Relaxed structures from a DFT study of Ti(N(CH3)2)2Cl adsorbed on Si-terminated C54-TiSi2(111)

They can include metastable forms and reference structures, such as a clean host or a free molecule. Learned potentials proposed many of the starting structures, and made any amorphous part.

A slab (C4ClH12N2Si48Ti25), relaxed in rev-vdW-DF2 with the first 30 atoms held:
92
Lattice="11.8869 0 0 -3.2621 11.4608 0 0 0 25" pbc="T T F"
Si 0.07 2.651 6
Si 6.014 2.651 6
Si 2.945 6.471 6
Si 8.889 6.471 6
Si -0.123 10.292 6
Si 5.82 10.292 6
Si 3.042 1.896 6.934
Si 8.986 1.896 6.934
Si -0.026 5.716 6.934
Si 5.917 5.716 6.934
Si 2.849 9.536 6.934
Si 8.792 9.536 6.934
Ti 5.072 0.384 7.256
Ti 11.016 0.384 7.256
Ti 2.004 4.204 7.256
Ti 7.947 4.204 7.256
Ti -1.065 8.024 7.256
Ti 4.879 8.024 7.256
Ti -0.968 3.448 8.19
Ti 4.975 3.448 8.19
Ti 1.907 7.269 8.19
Ti 7.85 7.269 8.19
Ti -1.162 11.089 8.19
Ti 4.782 11.089 8.19
Si 1.062 1.936 8.512
Si 7.005 1.936 8.512
Si 3.937 5.757 8.512
Si 9.88 5.757 8.512
Si 0.868 9.577 8.512
Si 6.812 9.577 8.512
Si 3.999 1.196 9.451
Si 9.949 1.211 9.459
Si 0.934 5.022 9.468
Si 6.876 5.029 9.462
Si -2.135 8.845 9.471
Si 3.805 8.84 9.453
Si 2.929 3.45 9.728
Si -0.134 7.27 9.745
Si 5.798 7.28 9.726
Si 2.73 11.088 9.706
Si 8.683 11.085 9.738
Si 8.861 3.441 9.754
Si -0.055 2.68 10.522
Si -0.238 10.332 10.546
Si 5.869 2.729 10.58
Si 2.822 6.531 10.554
Si 8.774 6.524 10.553
Si 5.684 10.353 10.557
Ti 2.017 1.186 11.142
Ti 7.906 1.189 11.051
Ti 4.856 5.019 11.09
Ti 1.824 8.839 11.15
Ti -1.061 4.989 11.16
Ti 7.736 8.838 11.174
Ti 4.971 0.411 11.865
Ti 10.856 0.416 11.882
Ti 1.927 4.246 11.906
Ti 7.777 4.219 11.93
Ti -1.188 8.072 11.907
Ti 4.764 8.093 11.898
Si 4.001 2.745 12.272
Si 6.7 6.544 12.251
Si 0.786 6.559 12.259
Si -2.306 10.382 12.266
Si 3.81 10.439 12.273
Si 9.745 2.713 12.389
Si 0.25 2.576 12.855
Si 3.131 6.431 12.92
Si 9.032 6.391 12.913
Si 0.03 10.249 12.908
Si 6.36 2.362 13.06
Si 6.088 10.123 13.113
Ti 8.697 1.042 14.079
H 5.715 0.032 14.814
N 6.775 1.876 14.815
N 5.995 10.409 14.925
H 3.998 9.724 15.149
H 8.077 10.809 15.055
H 7.578 3.803 15.241
C 5.865 0.908 15.46
H 4.879 1.371 15.644
C 7.291 10.297 15.627
C 6.89 3.074 15.688
H 7.567 9.232 15.736
C 4.947 9.727 15.703
Cl 9.885 1.942 15.803
H 5.897 3.543 15.807
H 5.231 8.677 15.896
H 6.284 0.58 16.426
H 7.228 10.762 16.621
H 7.278 2.783 16.675
H 4.803 10.235 16.671

A slab (C4ClH12N2Si48Ti25), relaxed in rev-vdW-DF2 with the first 30 atoms held:
92
Lattice="11.8869 0 0 -3.2621 11.4608 0 0 0 25" pbc="T T F"
Si 0.07 2.651 6
Si 6.014 2.651 6
Si 2.945 6.471 6
Si 8.889 6.471 6
Si -0.123 10.292 6
Si 5.82 10.292 6
Si 3.042 1.896 6.934
Si 8.986 1.896 6.934
Si -0.026 5.716 6.934
Si 5.917 5.716 6.934
Si 2.849 9.536 6.934
Si 8.792 9.536 6.934
Ti 5.072 0.384 7.256
Ti 11.016 0.384 7.256
Ti 2.004 4.204 7.256
Ti 7.947 4.204 7.256
Ti -1.065 8.024 7.256
Ti 4.879 8.024 7.256
Ti -0.968 3.448 8.19
Ti 4.975 3.448 8.19
Ti 1.907 7.269 8.19
Ti 7.85 7.269 8.19
Ti -1.162 11.089 8.19
Ti 4.782 11.089 8.19
Si 1.062 1.936 8.512
Si 7.005 1.936 8.512
Si 3.937 5.757 8.512
Si 9.88 5.757 8.512
Si 0.868 9.577 8.512
Si 6.812 9.577 8.512
Si 4.001 1.209 9.462
Si 9.945 1.202 9.468
Si 0.93 5.019 9.453
Si 6.876 5.025 9.471
Si -2.138 8.836 9.45
Si 3.812 8.852 9.46
Si 2.923 3.46 9.727
Si 8.877 3.45 9.744
Si -0.144 7.268 9.707
Si 5.808 7.266 9.737
Si 8.678 11.092 9.727
Si 2.723 11.082 9.753
Si 8.774 6.511 10.547
Si 5.694 10.321 10.522
Si -0.053 2.71 10.553
Si 5.9 2.704 10.553
Si 2.81 6.533 10.557
Si -0.269 10.37 10.579
Ti 1.982 1.199 11.091
Ti -1.051 5.019 11.149
Ti 1.768 8.83 11.052
Ti 7.766 8.827 11.14
Ti 7.95 1.169 11.16
Ti 4.861 5.019 11.174
Ti 4.903 0.4 11.929
Ti 10.937 0.426 11.905
Ti 1.889 4.272 11.898
Ti 7.824 4.253 11.907
Ti -1.166 8.053 11.864
Ti 4.72 8.057 11.882
Si 3.825 2.725 12.252
Si 9.797 2.739 12.259
Si 0.934 6.619 12.274
Si 6.706 6.563 12.266
Si -2.139 10.385 12.268
Si 3.609 10.356 12.388
Si 0.255 2.611 12.92
Si 6.157 2.572 12.913
Si 9.042 6.43 12.908
Si 6 10.217 12.855
Si 3.21 6.308 13.113
Si 0.217 10.008 13.06
Ti 2.552 8.69 14.073
H -0.431 7.692 14.828
N 0.634 9.533 14.815
N 3.114 6.595 14.925
H 5.2 6.979 15.049
H 1.121 5.901 15.138
H 4.701 0.002 15.224
C -0.271 8.568 15.471
C 4.408 6.485 15.631
C 2.064 5.914 15.7
H -1.254 9.034 15.666
C 0.756 10.735 15.681
H 4.673 5.421 15.762
Cl 3.74 9.591 15.798
H -0.236 11.204 15.807
H 2.353 4.867 15.906
H 0.158 8.24 16.433
H 4.348 6.973 16.615
H 1.909 6.429 16.663
H 1.154 10.451 16.666

A slab (C4ClH12N2Si48Ti25), relaxed in rev-vdW-DF2 with the first 30 atoms held:
92
Lattice="11.8869 0 0 -3.2621 11.4608 0 0 0 25" pbc="T T F"
Si 0.07 2.651 6
Si 6.014 2.651 6
Si 2.945 6.471 6
Si 8.889 6.471 6
Si -0.123 10.292 6
Si 5.82 10.292 6
Si 3.042 1.896 6.934
Si 8.986 1.896 6.934
Si -0.026 5.716 6.934
Si 5.917 5.716 6.934
Si 2.849 9.536 6.934
Si 8.792 9.536 6.934
Ti 5.072 0.384 7.256
Ti 11.016 0.384 7.256
Ti 2.004 4.204 7.256
Ti 7.947 4.204 7.256
Ti -1.065 8.024 7.256
Ti 4.879 8.024 7.256
Ti -0.968 3.448 8.19
Ti 4.975 3.448 8.19
Ti 1.907 7.269 8.19
Ti 7.85 7.269 8.19
Ti -1.162 11.089 8.19
Ti 4.782 11.089 8.19
Si 1.062 1.936 8.512
Si 7.005 1.936 8.512
Si 3.937 5.757 8.512
Si 9.88 5.757 8.512
Si 0.868 9.577 8.512
Si 6.812 9.577 8.512
Si 3.799 8.845 9.446
Si 3.996 1.201 9.466
Si 9.952 1.203 9.454
Si 0.917 5.025 9.467
Si 6.872 5.038 9.458
Si -2.138 8.852 9.466
Si 2.919 3.45 9.72
Si 8.878 3.456 9.746
Si -0.146 7.272 9.746
Si 5.801 7.277 9.728
Si 2.74 11.097 9.739
Si 8.665 11.087 9.741
Si -0.057 2.685 10.475
Si 5.887 2.708 10.546
Si 2.817 6.519 10.539
Si 8.767 6.521 10.538
Si -0.233 10.335 10.54
Si 5.676 10.338 10.612
Ti 7.947 1.214 11.032
Ti 1.985 1.174 11.13
Ti 7.738 8.836 11.147
Ti -1.099 4.97 11.189
Ti 4.869 5.01 11.152
Ti 1.824 8.844 11.156
Ti 4.985 0.441 11.918
Ti 10.802 0.42 11.909
Ti 1.869 4.275 11.879
Ti 7.792 4.261 11.869
Ti -1.21 8.098 11.901
Ti 4.727 8.072 11.873
Si 3.797 2.722 12.247
Si 0.724 6.571 12.273
Si 6.681 6.575 12.265
Si -2.348 10.398 12.262
Si 3.779 10.416 12.312
Si 9.629 2.678 12.744
Si 0.162 2.613 12.778
Si 3.059 6.444 12.902
Si 9.006 6.453 12.896
Si -0.005 10.281 12.9
Si 6.084 2.641 12.951
Si 6.051 10.157 13.247
Ti 7.831 1.006 13.842
N 9.281 2.411 14.596
H 8.001 4.103 14.775
H 10.707 0.861 14.913
N 6.261 9.512 14.861
H 4.28 8.814 15.037
H 8.286 10.091 14.971
C 10.3 1.74 15.429
C 8.772 3.576 15.35
C 7.544 9.511 15.54
H 9.597 4.279 15.566
H 7.936 8.48 15.648
C 5.237 8.771 15.576
H 11.136 2.429 15.653
H 5.524 7.708 15.691
Cl 6.966 0.487 15.867
H 8.326 3.237 16.3
H 9.84 1.415 16.377
H 5.082 9.202 16.582
H 7.451 9.947 16.553

A slab (C4ClH12N2Si48Ti25, net moment 0.4 μB), relaxed in rev-vdW-DF2 with the first 30 atoms held:
92
Lattice="11.8869 0 0 -3.2621 11.4608 0 0 0 25" pbc="T T F"
Si 0.07 2.651 6
Si 6.014 2.651 6
Si 2.945 6.471 6
Si 8.889 6.471 6
Si -0.123 10.292 6
Si 5.82 10.292 6
Si 3.042 1.896 6.934
Si 8.986 1.896 6.934
Si -0.026 5.716 6.934
Si 5.917 5.716 6.934
Si 2.849 9.536 6.934
Si 8.792 9.536 6.934
Ti 5.072 0.384 7.256
Ti 11.016 0.384 7.256
Ti 2.004 4.204 7.256
Ti 7.947 4.204 7.256
Ti -1.065 8.024 7.256
Ti 4.879 8.024 7.256
Ti -0.968 3.448 8.19
Ti 4.975 3.448 8.19
Ti 1.907 7.269 8.19
Ti 7.85 7.269 8.19
Ti -1.162 11.089 8.19
Ti 4.782 11.089 8.19
Si 1.062 1.936 8.512
Si 7.005 1.936 8.512
Si 3.937 5.757 8.512
Si 9.88 5.757 8.512
Si 0.868 9.577 8.512
Si 6.812 9.577 8.512
Si -2.144 8.85 9.437
Si 3.996 1.207 9.459
Si 9.941 1.21 9.462
Si 0.938 5.022 9.464
Si 6.866 5.015 9.458
Si 3.809 8.858 9.466
Si 2.93 3.455 9.73
Si 8.865 3.457 9.741
Si -0.137 7.252 9.718
Si 5.804 7.271 9.726
Si 2.721 11.096 9.748
Si 8.673 11.099 9.72
Si -0.051 2.709 10.545
Si 2.844 6.532 10.521
Si 5.892 2.698 10.553
Si 8.747 6.521 10.559
Si 5.71 10.334 10.552
Si -0.261 10.357 10.576
Ti 1.985 1.199 11.1
Ti 7.946 1.177 11.141
Ti -1.086 5.004 11.142
Ti 4.872 5.009 11.146
Ti 1.799 8.821 11.149
Ti 7.764 8.828 11.134
Ti -1.212 8.079 11.818
Ti 4.876 0.382 11.937
Ti 10.913 0.431 11.902
Ti 1.88 4.269 11.896
Ti 7.835 4.283 11.919
Ti 4.767 8.089 11.89
Si 3.829 2.734 12.259
Si 9.776 2.735 12.252
Si 6.793 6.595 12.273
Si -2.201 10.401 12.255
Si 3.632 10.384 12.269
Si 0.71 6.536 12.359
Si 0.224 2.611 12.907
Si 6.164 2.581 12.91
Si 3.076 6.448 12.875
Si 5.97 10.262 12.915
Si 9.106 6.478 13.056
Si 0.073 10.007 13.115
Ti -0.594 7.533 14.431
N 9.409 6.605 14.924
H 2.176 8.899 14.881
H 8.468 8.51 14.997
N 0.123 9.457 14.954
H 10.072 4.603 15.156
H -1.793 10.291 15.352
C 1.497 9.488 15.513
H 1.864 10.53 15.542
H 8.374 4.895 15.641
C 9.396 5.315 15.648
H 7.481 7.174 15.636
C 8.508 7.576 15.579
C -0.795 10.236 15.811
Cl 0.639 6.281 15.885
H -0.422 11.269 15.934
H 1.499 9.062 16.527
H 8.859 7.793 16.603
H 9.731 5.458 16.686
H -0.875 9.769 16.807

A slab (C4ClH12N2Si48Ti25), relaxed in rev-vdW-DF2 with the first 30 atoms held:
92
Lattice="11.8869 0 0 -3.2621 11.4608 0 0 0 25" pbc="T T F"
Si 0.07 2.651 6
Si 6.014 2.651 6
Si 2.945 6.471 6
Si 8.889 6.471 6
Si -0.123 10.292 6
Si 5.82 10.292 6
Si 3.042 1.896 6.934
Si 8.986 1.896 6.934
Si -0.026 5.716 6.934
Si 5.917 5.716 6.934
Si 2.849 9.536 6.934
Si 8.792 9.536 6.934
Ti 5.072 0.384 7.256
Ti 11.016 0.384 7.256
Ti 2.004 4.204 7.256
Ti 7.947 4.204 7.256
Ti -1.065 8.024 7.256
Ti 4.879 8.024 7.256
Ti -0.968 3.448 8.19
Ti 4.975 3.448 8.19
Ti 1.907 7.269 8.19
Ti 7.85 7.269 8.19
Ti -1.162 11.089 8.19
Ti 4.782 11.089 8.19
Si 1.062 1.936 8.512
Si 7.005 1.936 8.512
Si 3.937 5.757 8.512
Si 9.88 5.757 8.512
Si 0.868 9.577 8.512
Si 6.812 9.577 8.512
Si 3.783 8.855 9.432
Si 3.994 1.221 9.457
Si 9.938 1.203 9.464
Si 0.925 5.019 9.456
Si 6.883 5.026 9.467
Si -2.13 8.852 9.468
Si 2.922 3.464 9.742
Si 8.875 3.455 9.738
Si -0.136 7.272 9.728
Si 5.798 7.257 9.685
Si 2.718 11.103 9.717
Si 8.669 11.09 9.747
Si 8.787 6.529 10.549
Si -0.235 10.341 10.544
Si -0.051 2.698 10.553
Si 5.903 2.708 10.552
Si 2.803 6.529 10.557
Si 5.672 10.334 10.567
Ti 2.003 1.176 11.138
Ti 7.944 1.189 11.128
Ti -1.059 5.012 11.148
Ti 1.806 8.828 11.128
Ti 7.742 8.825 11.141
Ti 4.858 5.016 11.159
Ti 4.756 8.055 11.791
Ti 4.954 0.442 11.906
Ti 10.84 0.391 11.923
Ti 1.897 4.28 11.92
Ti 7.831 4.264 11.905
Ti -1.168 8.071 11.9
Si 6.711 6.564 12.228
Si 3.829 2.734 12.262
Si 9.782 2.736 12.275
Si 0.889 6.596 12.275
Si -2.306 10.375 12.279
Si 3.707 10.388 12.274
Si 0.235 2.582 12.91
Si 6.163 2.613 12.916
Si 9.045 6.422 12.913
Si 0.035 10.24 12.904
Si 3.229 6.42 13.059
Si 6.046 10.03 13.059
Ti 3.98 8.735 14.348
H 5.478 6.127 14.852
N 3.427 6.687 14.908
H 6.995 7.979 14.943
N 5.764 9.711 14.931
H 8.087 0.138 15.215
H 1.353 6.931 15.287
C 4.598 6.008 15.502
H 4.402 4.926 15.607
C 6.817 8.878 15.55
H 7.763 9.444 15.607
H 9.8 0.063 15.73
C 2.225 6.434 15.731
Cl 2.412 9.694 15.7
C 5.583 10.969 15.698
H 2.032 5.348 15.781
H 4.817 6.421 16.502
H 6.522 8.583 16.571
H 2.371 6.83 16.747
H 5.252 10.741 16.723
